Relaxed structures: Bi4Se2S

In Bi4Se2S at 1.5 GPa, every Bi atom was replaced by As, In or Sb. Each began in the structure of Bi4Se2S, and the atoms and the lattice relaxed at 1.5 GPa within its symmetry.

Bi4Se2S (R-3m), at 1.5 GPa, relaxed in vdW-DF3-opt2 (Quantum ESPRESSO):
{"group": "R-3m", "cell": {"a": 4.225, "c": 38.92}, "sites": [["Bi", "6c", 0, 0, 0.1438], ["Bi", "6c", 0, 0, 0.2898], ["S", "3a", 0, 0, 0], ["Se", "6c", 0, 0, 0.4167]]}

Bi4Se2S (R-3m), at 1.5 GPa, relaxed in LDA (VASP):
{"group": "R-3m", "cell": {"a": 4.178, "c": 37.97}, "sites": [["Bi", "6c", 0, 0, 0.1434], ["Bi", "6c", 0, 0, 0.2896], ["S", "3a", 0, 0, 0], ["Se", "6c", 0, 0, 0.4176]]}

As4Se2S (R-3m), at 1.5 GPa, relaxed in r2SCAN+D3(BJ) (our DFT code):
{"group": "R-3m", "cell": {"a": 3.692, "c": 38.141}, "sites": [["As", "6c", 0, 0, 0.1495], ["As", "6c", 0, 0, 0.291], ["S", "3a", 0, 0, 0], ["Se", "6c", 0, 0, 0.4141]]}

As4Se2S (R-3m), at 1.5 GPa, relaxed in rVV10 (our DFT code):
{"group": "R-3m", "cell": {"a": 3.803, "c": 37.871}, "sites": [["As", "6c", 0, 0, 0.1491], ["As", "6c", 0, 0, 0.2897], ["S", "3a", 0, 0, 0], ["Se", "6c", 0, 0, 0.4162]]}

As4Se2S (R-3m), at 1.5 GPa, relaxed in LDA (VASP):
{"group": "R-3m", "cell": {"a": 3.705, "c": 35.685}, "sites": [["As", "6c", 0, 0, 0.1482], ["As", "6c", 0, 0, 0.2892], ["S", "3a", 0, 0, 0], ["Se", "6c", 0, 0, 0.4186]]}

As4Se2S (R-3m), at 1.5 GPa, relaxed in HSE06+D3(BJ) (our DFT code):
{"group": "R-3m", "cell": {"a": 3.662, "c": 36.425}, "sites": [["As", "6c", 0, 0, 0.1487], ["As", "6c", 0, 0, 0.2898], ["S", "3a", 0, 0, 0], ["Se", "6c", 0, 0, 0.4167]]}

In4Se2S (R-3m), at 1.5 GPa, relaxed in r2SCAN+D3(BJ) (our DFT code):
{"group": "R-3m", "cell": {"a": 4.011, "c": 36.32}, "sites": [["In", "6c", 0, 0, 0.1388], ["In", "6c", 0, 0, 0.29], ["S", "3a", 0, 0, 0], ["Se", "6c", 0, 0, 0.4275]]}

In4Se2S (R-3m), at 1.5 GPa, relaxed in rVV10 (our DFT code):
{"group": "R-3m", "cell": {"a": 4.122, "c": 37.111}, "sites": [["In", "6c", 0, 0, 0.1382], ["In", "6c", 0, 0, 0.2903], ["S", "3a", 0, 0, 0], ["Se", "6c", 0, 0, 0.4281]]}

In4Se2S (R-3m), at 1.5 GPa, relaxed in LDA (VASP):
{"group": "R-3m", "cell": {"a": 3.957, "c": 35.872}, "sites": [["In", "6c", 0, 0, 0.1392], ["In", "6c", 0, 0, 0.2898], ["S", "3a", 0, 0, 0], ["Se", "6c", 0, 0, 0.4273]]}

In4Se2S (R-3m), at 1.5 GPa, relaxed in HSE06+D3(BJ) (our DFT code):
{"group": "R-3m", "cell": {"a": 3.946, "c": 36.228}, "sites": [["In", "6c", 0, 0, 0.1389], ["In", "6c", 0, 0, 0.2898], ["S", "3a", 0, 0, 0], ["Se", "6c", 0, 0, 0.4275]]}

Sb4Se2S (R-3m), at 1.5 GPa, relaxed in r2SCAN+D3(BJ) (our DFT code) (doubtful):
{"group": "R-3m", "cell": {"a": 4.06, "c": 39.143}, "sites": [["S", "3a", 0, 0, 0], ["Sb", "6c", 0, 0, 0.1462], ["Sb", "6c", 0, 0, 0.2907], ["Se", "6c", 0, 0, 0.4149]]}

Sb4Se2S (R-3m), at 1.5 GPa, relaxed in rVV10 (our DFT code):
{"group": "R-3m", "cell": {"a": 4.154, "c": 39.156}, "sites": [["S", "3a", 0, 0, 0], ["Sb", "6c", 0, 0, 0.1458], ["Sb", "6c", 0, 0, 0.2898], ["Se", "6c", 0, 0, 0.4163]]}

Sb4Se2S (R-3m), at 1.5 GPa, relaxed in vdW-DF3-opt2 (Quantum ESPRESSO):
{"group": "R-3m", "cell": {"a": 4.096, "c": 38.383}, "sites": [["S", "3a", 0, 0, 0], ["Sb", "6c", 0, 0, 0.1455], ["Sb", "6c", 0, 0, 0.2899], ["Se", "6c", 0, 0, 0.4169]]}

Sb4Se2S (R-3m), at 1.5 GPa, relaxed in LDA (VASP):
{"group": "R-3m", "cell": {"a": 4.05, "c": 37.266}, "sites": [["S", "3a", 0, 0, 0], ["Sb", "6c", 0, 0, 0.1448], ["Sb", "6c", 0, 0, 0.2898], ["Se", "6c", 0, 0, 0.418]]}

Sb4Se2S (R-3m), at 1.5 GPa, relaxed in HSE06+D3(BJ) (our DFT code):
{"group": "R-3m", "cell": {"a": 4.015, "c": 37.689}, "sites": [["S", "3a", 0, 0, 0], ["Sb", "6c", 0, 0, 0.1454], ["Sb", "6c", 0, 0, 0.2899], ["Se", "6c", 0, 0, 0.4169]]}
